Relaxed crystal structures

CsLiPbO3 (P21/m), relaxed in r2SCAN+rVV10:
{"group": "P2_1/m", "cell": {"a": 7.715, "b": 3.489, "c": 8.06, "beta": 112.48}, "sites": [["Cs", "2e", 0.2289, 0.25, 0.2696], ["Li", "2e", 0.0779, 0.25, 0.5942], ["Pb", "2e", 0.685, 0.25, 0.1484], ["O", "2e", 0.1405, 0.25, 0.8575], ["O", "2e", 0.518, 0.25, 0.8619], ["O", "2e", 0.8224, 0.25, 0.4286]]}

LiOCN (R3m), relaxed in r2SCAN+rVV10:
{"group": "R3m", "cell": {"a": 3.202, "c": 14.208}, "sites": [["Li", "3a", 0, 0, 0], ["O", "3a", 0, 0, 0.4228], ["C", "3a", 0, 0, 0.5083], ["N", "3a", 0, 0, 0.5915]]}

LiOCN (Cm), relaxed in r2SCAN+rVV10:
{"group": "Cm", "cell": {"a": 5.471, "b": 3.233, "c": 4.784, "beta": 104.07}, "sites": [["Li", "2a", 0, 0, 0], ["C", "2a", 0.0071, 0.5, 0.5255], ["N", "2a", 0.124, 0.5, 0.7685], ["O", "2a", 0.8882, 0.5, 0.2758]]}

Li2C8(CO3) (P-6), relaxed in r2SCAN+rVV10:
{"group": "P-6", "cell": {"a": 4.916, "c": 6.393}, "sites": [["Li", "1c", "1/3", "2/3", 0], ["Li", "1e", "2/3", "1/3", 0], ["C", "1a", 0, 0, 0], ["O", "3j", 0.2617, 0.0013, 0], ["C", "1b", 0, 0, 0.5], ["C", "1f", "2/3", "1/3", 0.5], ["C", "3k", 0.5, -0.0001, 0.5], ["C", "3k", 0.1667, 0.3332, 0.5]]}

LiC6Br (P-6m2), relaxed in r2SCAN+rVV10:
{"group": "P-6m2", "cell": {"a": 4.25, "c": 7.072}, "sites": [["Li", "1a", 0, 0, 0], ["C", "6m", 0.3332, 0.0002, 0.5], ["Br", "1c", "1/3", "2/3", 0]]}

LiC6Br (P-6), relaxed in r2SCAN+rVV10:
{"group": "P-6", "cell": {"a": 4.249, "c": 7.079}, "sites": [["Li", "1a", 0, 0, 0], ["Br", "1c", "1/3", "2/3", 0], ["C", "1b", 0, 0, 0.5], ["C", "1d", "1/3", "2/3", 0.5], ["C", "1f", "2/3", "1/3", 0.5], ["C", "3k", 0.3335, -0.0002, 0.5]]}

LiC6I (P3m1), relaxed in r2SCAN+rVV10:
{"group": "P3m1", "cell": {"a": 4.261, "c": 7.379}, "sites": [["I", "1a", 0, 0, 0], ["Li", "1b", "1/3", "2/3", 0.1232], ["C", "6e", 0.3337, -0.0003, 0.5106]]}

Li2C6(CO3) (P321), relaxed in r2SCAN+rVV10:
{"group": "P321", "cell": {"a": 4.358, "c": 6.651}, "sites": [["C", "1a", 0, 0, 0], ["O", "3e", 0.2903, 0, 0], ["Li", "2d", "1/3", "2/3", 0.1174], ["C", "3f", 0.3336, 0, 0.5], ["C", "3f", 0.6664, 0, 0.5]]}

Li2C12ICl (P3), relaxed in r2SCAN:
{"group": "P3", "cell": {"a": 4.256, "c": 14.183}, "sites": [["C", "3d", 0.3333, 0, 0], ["C", "3d", 0.6667, 0, 0], ["Cl", "1b", "1/3", "2/3", 0.2496], ["Li", "1a", 0, 0, 0.269], ["Li", "1b", "1/3", "2/3", 0.4153], ["I", "1a", 0, 0, 0.4793], ["C", "1a", 0, 0, 0.7516], ["C", "1b", "1/3", "2/3", 0.7513], ["C", "1c", "2/3", "1/3", 0.7513], ["C", "3d", 0.3333, 0, 0.7514]]}

Li2C12ICl (P3), relaxed in r2SCAN+rVV10:
{"group": "P3", "cell": {"a": 4.254, "c": 13.575}, "sites": [["C", "3d", 0.3333, 0.0001, 0], ["C", "3d", 0.6668, 0.0001, 0], ["Cl", "1b", "1/3", "2/3", 0.2467], ["Li", "1a", 0, 0, 0.2659], ["Li", "1b", "1/3", "2/3", 0.4189], ["I", "1a", 0, 0, 0.4849], ["C", "1a", 0, 0, 0.7532], ["C", "1b", "1/3", "2/3", 0.7526], ["C", "1c", "2/3", "1/3", 0.7526], ["C", "3d", 0.3333, 0, 0.7528]]}

Li2C12IBr (P1), relaxed in r2SCAN+rVV10:
{"group": "P1", "cell": {"a": 4.258, "b": 4.258, "c": 13.91, "alpha": 87.06, "beta": 95.84, "gamma": 120}, "sites": [["C", "1a", 0.3333, 0, 0], ["C", "1a", -0.0001, 0.3332, 0], ["C", "1a", 0.6667, 0.6666, 0], ["C", "1a", 0.6667, 0, 0], ["C", "1a", -0.0001, 0.6666, 0], ["C", "1a", 0.3333, 0.3332, 0], ["Br", "1a", 0.4188, 0.6686, 0.2498], ["Li", "1a", 0.0973, 0.0019, 0.2854], ["Li", "1a", 0.4793, 0.6683, 0.4318], ["I", "1a", 0.1674, 0.0016, 0.4964], ["C", "1a", 0.5907, 0.0047, 0.7579], ["C", "1a", 0.2573, 0.3381, 0.7579], ["C", "1a", 0.924, 0.6714, 0.7579], ["C", "1a", 0.9239, 0.0047, 0.7579], ["C", "1a", 0.2573, 0.6714, 0.7579], ["C", "1a", 0.5907, 0.3381, 0.7579]]}

LiC8I (P3), relaxed in r2SCAN+rVV10:
{"group": "P3", "cell": {"a": 4.262, "c": 24.811}, "sites": [["C", "3d", 0.3333, 0, 0], ["C", "3d", 0.6667, 0, 0], ["C", "1a", 0, 0, 0.1357], ["C", "1b", "1/3", "2/3", 0.1357], ["C", "1c", "2/3", "1/3", 0.1357], ["C", "3d", 0.3333, 0, 0.1356], ["C", "1a", 0, 0, 0.2699], ["C", "1b", "1/3", "2/3", 0.2699], ["C", "1c", "2/3", "1/3", 0.2699], ["C", "3d", 0.6667, 0, 0.2699], ["C", "3d", 0.3334, 0, 0.4051], ["C", "3d", 0.6666, 0, 0.4051], ["I", "1a", 0, 0, 0.5492], ["Li", "1b", "1/3", "2/3", 0.5853], ["Li", "1a", 0, 0, 0.6612], ["I", "1b", "1/3", "2/3", 0.6993], ["Li", "1b", "1/3", "2/3", 0.8228], ["I", "1c", "2/3", "1/3", 0.8535]]}

LiC6I (P3), relaxed in r2SCAN:
{"group": "P3", "cell": {"a": 4.267, "c": 51.688}, "sites": [["C", "3d", 0.3333, 0, 0], ["C", "3d", 0.6667, 0, 0], ["C", "1a", 0, 0, 0.0682], ["C", "1b", "1/3", "2/3", 0.0682], ["C", "1c", "2/3", "1/3", 0.0682], ["C", "3d", 0.3333, 0, 0.0682], ["C", "1a", 0, 0, 0.1364], ["C", "1b", "1/3", "2/3", 0.1364], ["C", "1c", "2/3", "1/3", 0.1364], ["C", "3d", 0.6667, 0, 0.1364], ["C", "3d", 0.3333, 0, 0.2045], ["C", "3d", 0.6667, 0, 0.2045], ["C", "1a", 0, 0, 0.2726], ["C", "1b", "1/3", "2/3", 0.2726], ["C", "1c", "2/3", "1/3", 0.2726], ["C", "3d", 0.3333, 0, 0.2726], ["C", "1a", 0, 0, 0.3408], ["C", "1b", "1/3", "2/3", 0.3408], ["C", "1c", "2/3", "1/3", 0.3408], ["C", "3d", 0.6667, 0, 0.3408], ["C", "3d", 0.3333, 0, 0.4089], ["C", "3d", 0.6667, 0, 0.4089], ["I", "1a", 0, 0, 0.4826], ["Li", "1b", "1/3", "2/3", 0.5004], ["Li", "1a", 0, 0, 0.5367], ["I", "1b", "1/3", "2/3", 0.5552], ["I", "1a", 0, 0, 0.6292], ["Li", "1b", "1/3", "2/3", 0.647], ["Li", "1a", 0, 0, 0.6833], ["I", "1b", "1/3", "2/3", 0.7018], ["I", "1a", 0, 0, 0.776], ["Li", "1b", "1/3", "2/3", 0.7937], ["Li", "1a", 0, 0, 0.8303], ["I", "1b", "1/3", "2/3", 0.8484], ["Li", "1b", "1/3", "2/3", 0.9109], ["I", "1c", "2/3", "1/3", 0.9251]]}

LiC3I (P3), relaxed in r2SCAN+rVV10:
{"group": "P3", "cell": {"a": 4.276, "c": 43.059}, "sites": [["C", "3d", 0.3334, 0, 0], ["C", "3d", 0.6666, 0, 0], ["C", "1a", 0, 0, 0.0778], ["C", "1b", "1/3", "2/3", 0.0778], ["C", "1c", "2/3", "1/3", 0.0778], ["C", "3d", 0.3333, 0, 0.0778], ["C", "1a", 0, 0, 0.1553], ["C", "1b", "1/3", "2/3", 0.1553], ["C", "1c", "2/3", "1/3", 0.1553], ["C", "3d", 0.6667, 0, 0.1554], ["C", "3d", 0.3334, 0, 0.2329], ["C", "3d", 0.6666, 0, 0.2329], ["I", "1a", 0, 0, 0.3158], ["Li", "1b", "1/3", "2/3", 0.3363], ["Li", "1a", 0, 0, 0.3799], ["I", "1b", "1/3", "2/3", 0.4023], ["I", "1a", 0, 0, 0.4846], ["Li", "1b", "1/3", "2/3", 0.505], ["Li", "1a", 0, 0, 0.5488], ["I", "1b", "1/3", "2/3", 0.5711], ["I", "1a", 0, 0, 0.6535], ["Li", "1b", "1/3", "2/3", 0.6737], ["Li", "1a", 0, 0, 0.7179], ["I", "1b", "1/3", "2/3", 0.7397], ["Li", "1b", "1/3", "2/3", 0.8107], ["I", "1c", "2/3", "1/3", 0.8274], ["Li", "1c", "2/3", "1/3", 0.8974], ["I", "1a", 0, 0, 0.9154]]}

LiC3I (P-3), relaxed in r2SCAN+rVV10:
{"group": "P-3", "cell": {"a": 4.275, "c": 42.838}, "sites": [["C", "2c", 0, 0, 0.039], ["C", "2d", "1/3", "2/3", 0.039], ["C", "2d", "1/3", "2/3", 0.961], ["C", "6g", 0.3333, 0, 0.039], ["C", "6g", 0.3333, 0, 0.1171], ["C", "6g", 0.6667, 0, 0.1171], ["I", "2d", "1/3", "2/3", 0.2013], ["Li", "2d", "1/3", "2/3", 0.7771], ["Li", "2d", "1/3", "2/3", 0.2666], ["I", "2d", "1/3", "2/3", 0.7118], ["I", "2d", "1/3", "2/3", 0.3714], ["Li", "2d", "1/3", "2/3", 0.607], ["Li", "2d", "1/3", "2/3", 0.4368], ["I", "2d", "1/3", "2/3", 0.5417]]}

LiC3I (P-1), relaxed in r2SCAN+rVV10:
{"group": "P-1", "cell": {"a": 4.275, "b": 4.275, "c": 21.628, "alpha": 88.06, "beta": 93.73, "gamma": 120}, "sites": [["I", "2i", 0.3603, 0.6658, 0.0826], ["Li", "2i", 0.7076, 0.3321, 0.1255], ["Li", "2i", 0.4025, 0.6647, 0.2123], ["I", "2i", 0.7498, 0.331, 0.2551], ["C", "2i", 0.4717, 0.0005, 0.4223], ["C", "2i", 0.1384, 0.3338, 0.4223], ["C", "2i", 0.8051, 0.6672, 0.4223], ["C", "2i", 0.8051, 0.0005, 0.4223], ["C", "2i", 0.1384, 0.6672, 0.4223], ["C", "2i", 0.4717, 0.3338, 0.4223]]}
